Relaxed structures: amorphous Al39B36Si25 oxide

A learned potential made each cell by melting and quenching, and DFT then relaxed it at 0 K.

A cell of the glass, with its volume free (Al15B13O62Si10), relaxed in r2SCAN+rVV10:
100
Lattice="11.1084 0 0 0 11.1084 0 0 0 11.1084" pbc="T T T"
O 8.546 4.609 0.282
Si 7.042 4.064 0.419
O 2.922 7.77 0.602
O 10.52 6.676 0.678
Al 0.133 2.285 0.772
O 7.063 2.455 0.77
Si 8.239 1.393 0.946
O 0.16 4.059 0.876
O 3.792 1.252 1.189
Al 9.91 5.116 1.206
O 9.62 2.043 1.366
O 6.499 8.998 1.438
O 1.757 10.143 1.458
O 10.433 10.324 1.569
B 0.536 10.832 1.613
O 6.411 4.896 1.673
O 0.95 1.074 1.826
Si 2.631 8.76 1.809
O 4.039 9.56 2.019
O 7.666 0.258 2.113
Al 2.704 0.592 2.294
Si 5.457 9.049 2.613
Al 9.073 10.023 2.639
B 6.58 0.431 3.011
B 6.82 4.993 2.966
O 9.877 5.288 2.956
O 2.001 8.087 3.07
O 8.946 8.391 3.082
O 6.015 1.575 3.315
O 7.395 6.183 3.449
O 5.189 7.871 3.632
O 6.071 10.333 3.6
Al 9.217 6.814 3.673
O 6.608 3.988 3.843
O 2.917 0.165 3.899
O 1.58 4.325 4.057
O 9.275 10.992 4.059
Al 0.089 5.146 4.215
Si 5.6 2.826 4.328
O 4.046 3.225 4.26
O 11.053 6.939 4.386
Al 1.059 8.248 4.492
Al 6.256 6.929 4.633
O 0.569 9.997 4.712
Si 2.707 3.779 5.102
Si 10.214 10.518 5.25
Al 2.465 10.472 5.33
O 6.986 8.463 5.401
Al 5.938 9.94 5.429
O 10.24 4.726 5.629
O 8.822 6.677 5.6
O 2.277 8.626 5.738
O 6.042 2.293 5.784
O 2.052 2.493 5.847
O 5.781 5.808 5.763
O 9.602 9.168 5.934
O 4.271 9.656 5.857
O 3.13 4.898 6.148
O 6.799 0.071 6.203
B 7.033 1.411 6.161
Si 8.388 8.177 6.224
B 3.578 8.465 6.243
B 9.545 5.605 6.316
O 10.297 0.559 6.386
O 8.28 1.89 6.45
O 2.125 0.287 6.729
B 1.838 1.593 6.837
Al 4.459 5.765 6.861
O 4.04 7.485 6.961
B 9.297 1.213 7.066
O 9.462 5.7 7.668
O 8.056 8.171 7.74
O 1.273 2.037 8.047
O 9.302 1.194 8.428
O 4.889 5.05 8.392
B 10.215 5.785 8.786
Al 8.893 8.426 9.19
O 11.089 4.941 9.314
B 5.85 5.111 9.292
O 6.789 6.165 9.375
O 9.868 9.823 9.36
Si 1.474 1.48 9.528
O 10.019 7.05 9.483
Si 9.696 0.26 9.676
O 2.727 0.531 9.76
B 6.451 7.37 9.849
O 6.059 4.128 10.248
O 5.255 7.887 10.156
O 7.5 8.331 10.222
O 0.019 0.928 10.263
O 1.054 7.589 10.311
Al 1.142 4.47 10.538
O 5.507 10.819 10.471
O 1.536 2.742 10.568
B 10.933 7.133 10.618
O 8.516 0.436 10.777
Al 4.108 0.574 10.787
O 2.356 5.649 10.797
B 2.153 6.964 10.926
Al 6.077 9.276 10.878

A cell of the glass, with its volume free (Al14B14O60Si9), relaxed in r2SCAN+rVV10:
97
Lattice="10.6805 0 0 0 10.6805 0 0 0 10.6805" pbc="T T T"
B 3.427 9.102 0.123
B 7.749 5.034 0.163
O 1.683 3.885 0.315
O 6.923 0.196 0.526
Si 1.879 2.297 0.622
O 1.425 6.22 0.597
O 4.531 9.715 0.644
O 0.364 1.612 0.748
O 7.902 6.204 0.838
O 2.864 8.069 0.878
O 6.536 8.14 0.897
B 7.758 7.524 1.015
B 1.357 4.884 1.162
Si 6.028 9.638 1.238
B 1.792 7.432 1.325
O 8.863 8.295 1.284
O 5.274 1.892 1.632
O 9.731 10.475 1.572
O 2.523 2.069 2.108
B 9.256 9.245 2.168
Al 6.731 1.15 2.288
Al 10.072 1.399 2.284
O 1.026 4.711 2.427
O 1.106 7.783 2.446
O 8.423 1.962 2.533
Si 4.075 2.363 2.556
O 4.171 3.987 2.686
O 6.307 10.181 2.736
O 7.932 4.241 3.436
O 9.285 9.126 3.476
O 0.224 2.113 3.708
B 7.959 2.875 3.673
O 6.707 2.134 3.936
Al 1.135 3.745 3.864
O 3.221 8.354 3.947
O 3.925 6.15 4.04
Si 1.654 8.042 3.966
O 4.225 1.725 4.074
B 4.283 7.466 4.06
Si 3.954 4.58 4.193
O 5.536 7.866 4.207
O 2.572 3.974 4.743
O 10.623 4.705 4.787
O 1.207 6.72 4.815
O 0.915 9.244 4.801
Al 8.82 4.696 4.857
B 0.02 6.093 4.919
Si 5.434 2.365 4.956
O 8.812 2.802 4.993
O 5.166 3.964 5.13
O 9.443 6.598 5.108
Si 10.108 1.823 5.221
Al 9.445 9.309 5.2
O 9.601 0.36 5.373
Al 6.182 8.461 5.672
O 7.933 8.581 5.795
O 0.53 2.431 6.22
B 1.069 9.162 6.244
O 5.729 1.703 6.369
O 8.092 5.081 6.399
O 5.287 9.74 6.361
Al 8.199 6.948 6.599
O 6.296 6.939 6.697
O 10.505 8.863 6.76
O 2.216 9.32 6.867
B 5.548 5.892 7.218
Si 5.532 0.337 7.255
O 4.207 5.858 7.273
B 7.472 4.347 7.41
Si 1.17 2.388 7.746
O 2.683 3.139 7.848
O 6.238 4.808 7.78
O 8.059 3.301 7.979
O 4.114 0.702 8.071
O 1.372 0.861 8.141
O 8.859 7.194 8.136
Al 2.612 10.336 8.226
O 6.724 0.181 8.297
Al 3.256 4.824 8.29
Al 10.042 8.365 8.525
O 0.158 3.129 8.725
O 1.959 5.693 8.935
Al 3.944 2.244 9.035
Al 9.213 3.19 9.269
O 9.875 9.841 9.36
O 4.313 4.038 9.512
O 0.574 7.563 9.505
O 5.799 2.383 9.592
Al 7.067 1.095 9.697
B 1.302 6.512 9.707
O 2.854 9.431 9.655
B 5.637 3.757 9.894
O 8.743 1.614 9.982
O 2.859 1.666 10.25
Al 9.903 0.364 10.487
O 8.849 4.36 10.472
O 6.445 4.584 10.562

A cell of the glass, with its volume free (Al15B13O60Si9), relaxed in r2SCAN+rVV10:
97
Lattice="10.4988 0 0 0 10.4988 0 0 0 10.4988" pbc="T T T"
O 9.178 2.931 0.008
O 9.407 7.487 0.139
Al 8.246 6.115 0.575
Al 0.377 6.499 0.59
B 4.597 9.275 0.635
O 2.723 4.955 0.807
O 9.798 5.154 1.017
O 0.548 9.992 0.994
O 1.026 3.106 1.242
O 5.248 10.447 1.17
Si 9.96 3.504 1.324
Al 3.496 6.594 1.276
Si 6.968 10.262 1.268
O 3.636 2.465 1.375
O 4.579 8.122 1.375
Si 2.533 3.577 1.623
O 1.639 7.016 1.842
O 7.11 8.809 1.895
O 7.273 6.236 2.014
O 2.811 10.367 2.201
O 7.403 0.955 2.254
Al 4.026 1.117 2.387
Si 1.233 10.336 2.499
O 4.554 6.029 2.582
Al 6.059 7.627 2.603
O 9.411 3.25 2.798
O 9.866 6.747 2.954
O 0.497 1.052 3.177
O 2.64 4.144 3.181
Si 0.774 7.416 3.281
Al 8.342 6.085 3.449
O 0.852 9.004 3.354
B 6.741 0.882 3.467
O 5.468 1.501 3.477
B 4.779 5.477 3.782
O 5.763 4.559 3.943
O 3.137 1.737 4.034
O 5.018 8.149 3.95
Al 10.189 2.307 4.097
O 7.465 7.432 4.195
O 7.168 0.172 4.492
Si 2.468 3.168 4.477
O 7.995 4.886 4.679
O 1.129 6.932 4.811
O 0.971 3.187 4.94
B 4.311 7.563 4.873
B 6.713 4.683 4.971
O 4.263 6.109 4.991
Al 4.624 1.762 5.076
B 7.939 8.004 5.315
O 9.227 1.791 5.426
O 4.519 0.013 5.473
O 3.669 3.462 5.616
O 9.25 7.869 5.687
O 3.574 8.283 5.8
B 3.734 9.629 6.031
Si 0.265 7.495 6.096
Al 6.783 0.215 6.2
O 5.998 1.887 6.222
O 7.04 8.658 6.156
O 6.175 4.641 6.261
B 9.278 1.123 6.58
Al 4.301 4.854 6.625
O 0.959 8.903 6.594
O 8.295 0.349 7.069
O 3.025 10.011 7.233
Al 6.38 3.177 7.328
O 0.239 6.402 7.269
O 10.46 1.222 7.411
B 1.997 8.979 7.464
O 3.231 5.752 7.699
Si 6.521 8.466 7.711
O 5.315 7.44 7.78
O 5.859 9.998 7.752
O 4.847 3.717 8.032
O 7.761 2.96 8.269
B 0.147 5.627 8.375
B 0.24 0.616 8.525
O 9.804 4.589 8.459
Al 3.755 7.292 8.488
O 2.238 8.189 8.48
Al 4.339 10.474 8.552
B 3.904 2.891 8.708
O 7.731 8.11 8.664
O 4.268 1.607 8.831
O 2.764 3.448 9.123
O 10.171 9.914 9.225
Si 8.575 3.87 9.288
Al 2.717 5.148 9.439
O 1.231 0.862 9.488
O 1.007 5.891 9.497
Al 8.724 8.955 9.778
O 4.206 9.314 9.836
O 7.655 5.076 9.857
O 3.721 6.548 10.029
B 0.592 10.406 10.255
O 7.765 10.261 10.392

A cell of the glass, with its volume free (Al14B14O60Si9), relaxed in r2SCAN+rVV10:
97
Lattice="10.8708 0 0 0 10.8708 0 0 0 10.8708" pbc="T T T"
Al 5.531 3.082 0.238
O 3.883 3.939 0.245
Si 10.851 2.901 0.289
O 10.389 9.473 0.252
Al 8.459 1.221 0.368
O 5.071 1.485 0.519
Al 8.138 4.397 0.5
B 4.06 0.62 0.614
B 0.784 9.156 0.593
O 10.141 1.527 0.671
O 9.931 4.171 0.786
O 1.43 3.169 0.916
O 4.505 8.27 0.853
O 6.631 3.845 1.316
Si 2.801 3.76 1.484
O 3.194 0.506 1.675
O 7.551 0.953 1.799
O 1.293 9.057 1.838
O 8.289 5.6 1.885
O 5.93 9.796 1.868
B 5.086 8.737 2.018
O 0.411 6.301 2.081
O 2.574 5.192 2.215
Al 9.943 5.211 2.285
O 3.251 2.691 2.618
B 1.62 6.052 2.599
B 2.856 1.359 2.679
Al 6.974 4.772 2.795
Si 6.879 10.77 2.797
O 5.55 5.678 2.902
O 4.782 8.188 3.221
Al 0.816 8.494 3.355
O 8.024 9.864 3.463
O 2.072 0.878 3.697
O 10.068 4.246 3.685
O 1.848 6.889 3.745
O 10.05 8.704 3.744
O 5.865 0.499 3.93
Si 5.265 6.812 3.961
O 7.717 3.896 4.057
B 9.065 9.481 4.244
B 9.027 3.593 4.323
O 3.95 6.294 4.808
O 1.753 9.195 4.787
B 2.68 6.573 4.876
O 6.468 7.053 4.972
Si 2.169 10.846 5.034
O 9.316 2.63 5.249
Si 5.33 0.076 5.414
O 3.708 0.012 5.47
O 9.05 9.869 5.595
O 5.918 9.593 5.954
O 2.053 6.659 6.107
O 1.102 0.328 6.154
Al 1.267 8.265 6.295
O 5.794 1.291 6.41
O 10.504 7.851 6.395
Al 6.417 8.022 6.407
Si 9.297 8.813 6.818
Al 9.109 2.556 6.904
O 7.94 8.114 7.247
O 0.244 4.797 7.27
B 6.506 1.286 7.542
O 5.256 7.293 7.48
Al 1.808 5.46 7.599
O 7.496 2.24 7.701
Al 0.517 10.795 7.738
O 10.255 1.555 7.778
O 8.902 4.12 7.776
O 1.699 9.21 7.753
B 9.962 5.042 7.898
O 3.034 4.391 8.108
O 9.903 9.677 8.157
O 6.274 0.375 8.545
B 4.707 7.137 8.643
O 9.747 6.156 8.664
O 1.784 6.796 8.716
B 0.247 1.868 8.842
Al 7.498 3.652 8.911
O 1.106 0.86 9.104
Si 2.145 8.284 9.053
O 3.856 8.37 9.137
Al 4.19 4.545 9.34
O 5.728 3.613 9.384
O 0.103 3.034 9.541
O 4.684 6.186 9.549
B 8.685 6.429 9.496
B 6.827 10.46 9.49
O 7.869 5.305 9.851
Al 9.27 9.23 9.859
O 6.161 9.343 9.901
O 8.537 7.66 9.993
O 8.107 10.672 10.058
O 8.001 2.756 10.394
O 1.675 8.86 10.426
Si 4.631 9.178 10.395
O 3.88 10.573 10.472

A cell of the glass, with its volume free (Al15B13O62Si10), relaxed in r2SCAN+rVV10:
100
Lattice="11.0639 0 0 0 11.0639 0 0 0 11.0639" pbc="T T T"
O 5.16 2.479 0.059
O 10.998 1.251 0.359
Al 1.543 1.662 0.427
O 10.559 7.001 0.791
Al 9.461 1.663 0.942
O 7.315 7.352 0.903
Si 6.051 8.352 0.871
O 6.354 9.769 1.519
Si 5.162 2.254 1.604
O 9.761 4.929 1.578
O 4.818 7.604 1.627
Al 3.212 11.004 1.554
O 8.932 0.129 1.778
B 10.316 6.18 1.805
O 4.751 0.672 1.931
O 2.16 1.294 2.132
B 9.083 4.016 2.278
O 6.662 1.915 2.412
O 4.321 3.303 2.436
O 9.612 2.726 2.5
O 2.868 9.615 2.461
Al 6.296 11.011 2.728
O 7.851 4.271 2.894
B 4.915 7.177 2.907
O 10.591 6.466 3.129
Si 9.13 10.382 3.137
O 4.711 5.957 3.332
O 9.789 8.927 3.294
B 1.889 9.578 3.406
Si 7.228 2.964 3.629
Si 1.778 1.266 3.728
O 1.276 8.407 3.704
Al 4.428 4.378 3.82
O 7.623 10.313 3.82
O 5.373 8.153 3.864
Si 10.839 7.835 3.955
O 0.643 2.293 4.107
O 1.513 10.754 4.058
O 9.948 0.252 4.222
Al 9.971 2.092 4.292
O 5.626 0.275 4.467
O 5.822 3.238 4.45
O 3.096 1.691 4.634
O 8.217 2.248 4.631
Al 4.861 1.759 4.886
B 6.052 7.829 4.937
O 3.451 4.24 5.191
O 6.601 6.683 5.5
O 10.617 7.565 5.522
Al 6.901 10.576 5.513
O 6.54 8.789 5.92
Al 10.033 11.062 5.979
Al 2.94 2.911 6.08
O 10.21 1.802 6.194
B 7.132 7.521 6.469
O 8.382 10.734 6.503
O 4.477 1.971 6.612
O 0.572 5.204 6.836
O 0.206 10.176 6.762
Al 0.369 6.921 6.926
O 6.148 0.39 7.118
O 1.791 2.848 7.284
B 4.968 1.057 7.535
O 7.859 7.358 7.536
O 1.895 7.6 7.476
Si 9.971 2.079 7.818
Si 0.961 4.094 7.909
B 0.493 10.897 7.884
Al 7.712 0.508 7.964
O 8.392 2.074 8.14
O 10.479 0.619 8.388
O 10.303 6.993 8.402
O 10.687 3.339 8.468
O 8.452 4.851 8.521
Si 8.772 6.381 8.539
O 1.677 10.95 8.454
O 4.392 0.748 8.683
Si 2.377 7.758 8.972
O 6.229 3.252 9.189
O 1.809 4.69 9.165
O 3.469 9.158 9.252
Al 3.089 10.913 9.347
O 7.936 10.56 9.389
O 3.969 3.821 9.499
O 3.786 6.985 9.485
Al 7.785 3.761 9.84
B 4.385 8.179 9.765
B 8.979 9.982 9.821
B 5.121 3.207 9.917
B 2.66 3.864 9.91
O 1.232 7.872 10.039
O 8.585 7.005 10.054
O 9.962 9.321 10.206
Al 10.581 7.626 10.252
O 5.521 8.518 10.383
O 2.182 3.119 10.917
O 7.319 5.157 10.934
O 2.721 0.296 10.992
O 8.483 2.631 10.983
B 7.702 6.408 11.028
